Relaxed crystal structures

Hg2Al2Te5 (C2), relaxed in r2SCAN+rVV10:
{"group": "I2", "cell": {"a": 9.885, "b": 6.221, "c": 9.528, "beta": 91.87}, "sites": [["Hg", "4c", 0.3919, 0, 0.2151], ["Al", "4c", 0.7983, -0.0453, 0.3961], ["Te", "4c", 0.1797, 0.208, 0.0754], ["Te", "4c", 0.887, 0.7438, 0.1787], ["Te", "2b", 0.5, 0.6943, 0]]}

Cs2Cu4Te9 (R3), relaxed in r2SCAN+rVV10:
{"group": "R3", "cell": {"a": 10.188, "c": 16.936}, "sites": [["Cs", "3a", 0, 0, 0.345], ["Cs", "3a", 0, 0, 0.5939], ["Cu", "3a", 0, 0, 0.1381], ["Cu", "9b", 0.1267, 0.1672, 1.0159], ["Te", "9b", 0.1887, 0.2864, 0.1512], ["Te", "9b", 0.8377, 0.0655, 0.7952], ["Te", "9b", 0.9331, 0.2056, -0.0572]]}

CsHg2AuSi2Te6 (P2/c), relaxed in r2SCAN+rVV10:
{"group": "P2/c", "cell": {"a": 8.756, "b": 11.103, "c": 9.284, "beta": 107.94}, "sites": [["Cs", "2e", 0, 0.7374, 0.25], ["Au", "2f", 0.5, 0.4171, 0.25], ["Hg", "4g", 0.5553, 0.1733, 0.4383], ["Si", "4g", 0.1371, 0.2546, 0.2563], ["Te", "4g", 0.3144, 0.2543, 0.5326], ["Te", "4g", 0.1936, 0.4387, 0.1261], ["Te", "4g", 0.2009, 0.0655, 0.1304]]}

CsHg2AuSi2Te6 (P-1), relaxed in r2SCAN+rVV10:
{"group": "P-1", "cell": {"a": 8.744, "b": 11.098, "c": 9.246, "alpha": 89.84, "beta": 108.11, "gamma": 95.16}, "sites": [["Cs", "2i", -0.0213, 0.7339, 0.2352], ["Au", "2i", 0.4984, 0.4253, 0.2412], ["Hg", "2i", 0.5623, 0.1709, 0.4674], ["Hg", "2i", 0.452, 0.1865, 0.0828], ["Si", "2i", 0.1521, 0.2674, 0.2844], ["Si", "2i", 0.8751, 0.2449, 0.2685], ["Te", "2i", 0.3471, 0.2841, 0.5575], ["Te", "2i", 0.7124, 0.2216, 0.9878], ["Te", "2i", 0.1926, 0.4526, 0.1407], ["Te", "2i", 0.8047, 0.4295, 0.3809], ["Te", "2i", 0.1986, 0.0786, 0.1548], ["Te", "2i", 0.7949, 0.0589, 0.4008]]}

CsZnCoTe3 (C2221), relaxed in r2SCAN+rVV10:
{"group": "C222_1", "cell": {"a": 10.372, "b": 12.339, "c": 6.145}, "sites": [["Cs", "4b", 0, 0.6496, 0.25], ["Co", "4a", 0.1352, 0, 0], ["Zn", "4a", 0.8469, 0, 0], ["Te", "4b", 0, 0.1249, 0.25], ["Te", "8c", 0.2684, 0.8734, 0.2278]]}

CsAgHg2Si2Te6 (P2/c), relaxed in r2SCAN+rVV10:
{"group": "P2/c", "cell": {"a": 7.097, "b": 8.364, "c": 14.802, "beta": 83.19}, "sites": [["Cs", "2f", 0.5, 0.5368, 0.25], ["Ag", "2e", 0, -0.0588, 0.25], ["Hg", "4g", 0.436, 0.018, 0.1067], ["Si", "4g", 0.97, 0.1364, 0.0168], ["Te", "4g", 0.2687, 0.2852, 0.0224], ["Te", "4g", 0.1945, 0.7566, 0.1114], ["Te", "4g", 0.7586, 0.1498, 0.1672]]}

CsAgHg2Si2Te6 (P-1), relaxed in r2SCAN+rVV10:
{"group": "P-1", "cell": {"a": 7.146, "b": 8.352, "c": 14.661, "alpha": 97.56, "beta": 86.44, "gamma": 81.56}, "sites": [["Cs", "2i", 0.4075, 0.5228, 0.2779], ["Ag", "2i", 0.0157, 0.9013, 0.2393], ["Hg", "2i", 0.4233, 0.0576, 0.1069], ["Hg", "2i", 0.5554, -0.0137, 0.3891], ["Si", "2i", 0.9362, 0.138, 0.0276], ["Si", "2i", 0.0084, 0.1375, 0.4908], ["Te", "2i", 0.1873, 0.312, 0.0447], ["Te", "2i", 0.6862, 0.2792, 0.4753], ["Te", "2i", 0.2787, 0.7643, 0.0897], ["Te", "2i", 0.8531, 0.7297, 0.368], ["Te", "2i", 0.7495, 0.1431, 0.1808], ["Te", "2i", 0.2107, 0.1331, 0.3422]]}

CsAgHg2Si2Te6 (P-1), relaxed in r2SCAN+rVV10:
{"group": "P-1", "cell": {"a": 7.247, "b": 12.486, "c": 10.57, "alpha": 83.09, "beta": 117.13, "gamma": 88.05}, "sites": [["Cs", "2i", 0.7528, 0.2659, 0.2633], ["Ag", "2i", 0.1504, 0.0364, 0.1322], ["Hg", "2i", 0.7308, 0.8664, 0.3053], ["Hg", "2i", 0.7775, 0.6289, 0.1876], ["Si", "2i", 0.282, 0.7496, 0.3559], ["Si", "2i", 0.2245, 0.7378, 0.1213], ["Te", "2i", 0.6619, 0.7453, 0.5139], ["Te", "2i", 0.8441, 0.7441, -0.0456], ["Te", "2i", 0.362, 0.9008, 0.0402], ["Te", "2i", 0.1566, 0.5811, 0.4275], ["Te", "2i", 0.1222, 0.9319, 0.3704], ["Te", "2i", 0.3894, 0.5622, 0.1098]]}

CsAgHg2Si2Te6 (P-1), relaxed in PBEsol:
{"group": "P-1", "cell": {"a": 7.024, "b": 12.754, "c": 10.912, "alpha": 81.88, "beta": 115.31, "gamma": 93.96}, "sites": [["Cs", "2i", 0.8124, 0.2787, 0.3093], ["Ag", "2i", 0.174, 0.0323, 0.1177], ["Hg", "2i", 0.6968, 0.8551, 0.202], ["Hg", "2i", 0.6782, 0.6061, 0.2031], ["Si", "2i", 0.2351, 0.7397, 0.298], ["Si", "2i", 0.143, 0.7319, 0.0667], ["Te", "2i", 0.6234, 0.7277, 0.4186], ["Te", "2i", 0.754, 0.7572, -0.0448], ["Te", "2i", 0.3011, 0.8972, -0.0134], ["Te", "2i", 0.0909, 0.5731, 0.3809], ["Te", "2i", 0.1177, 0.9131, 0.332], ["Te", "2i", 0.2698, 0.5595, 0.0421]]}

CsCuHg2Si2Te6 (P-1), relaxed in r2SCAN+rVV10:
{"group": "P-1", "cell": {"a": 7.169, "b": 12.363, "c": 10.523, "alpha": 81.77, "beta": 116.29, "gamma": 86.75}, "sites": [["Cs", "2i", 0.7544, 0.2504, 0.2653], ["Cu", "2i", 0.1174, 0.0351, 0.1141], ["Hg", "2i", 0.7233, 0.875, 0.3042], ["Hg", "2i", 0.7778, 0.6359, 0.1904], ["Si", "2i", 0.2782, 0.7532, 0.3554], ["Si", "2i", 0.22, 0.7404, 0.1213], ["Te", "2i", 0.6593, 0.7432, 0.5137], ["Te", "2i", 0.8381, 0.758, -0.0489], ["Te", "2i", 0.3399, 0.9124, 0.04], ["Te", "2i", 0.1547, 0.5856, 0.4352], ["Te", "2i", 0.1092, 0.9441, 0.3504], ["Te", "2i", 0.3939, 0.5637, 0.11]]}

CsCuHg2Si2Te6 (P-1), relaxed in r2SCAN+rVV10:
{"group": "P-1", "cell": {"a": 7.087, "b": 8.531, "c": 14.183, "alpha": 96.64, "beta": 87.92, "gamma": 84.27}, "sites": [["Cs", "2i", 0.4292, 0.5049, 0.2733], ["Cu", "2i", 0.0117, 0.9433, 0.2446], ["Hg", "2i", 0.4438, 0.0527, 0.1087], ["Hg", "2i", 0.5189, -0.0394, 0.388], ["Si", "2i", 0.9516, 0.1362, 0.0209], ["Si", "2i", 0.0083, 0.1364, 0.4971], ["Te", "2i", 0.2235, 0.2973, 0.0297], ["Te", "2i", 0.6838, 0.2641, 0.4827], ["Te", "2i", 0.2463, 0.7891, 0.1137], ["Te", "2i", 0.8499, 0.7603, 0.3484], ["Te", "2i", 0.7748, 0.153, 0.1807], ["Te", "2i", 0.2006, 0.1449, 0.3441]]}

CsAgHg2Si2Te6 (P-1), relaxed in r2SCAN+rVV10:
{"group": "P-1", "cell": {"a": 7.832, "b": 7.478, "c": 14.566, "alpha": 88.61, "beta": 79.66, "gamma": 101.34}, "sites": [["Cs", "2i", 0.5305, 0.6064, 0.2154], ["Ag", "2i", -0.1035, 0.9542, 0.267], ["Hg", "2i", 0.4009, 0.0741, 0.1013], ["Hg", "2i", 0.0732, 0.5779, 0.3923], ["Si", "2i", 0.9718, 0.1489, 0.0078], ["Si", "2i", 0.1446, 0.0773, 0.4665], ["Te", "2i", 0.2556, 0.3486, 0.0294], ["Te", "2i", 0.1168, 0.7679, 0.1433], ["Te", "2i", 0.7337, 0.1562, 0.1526], ["Te", "2i", 0.3391, 0.8513, 0.4358], ["Te", "2i", 0.7517, 0.6978, 0.4195], ["Te", "2i", 0.137, 0.2502, 0.3169]]}
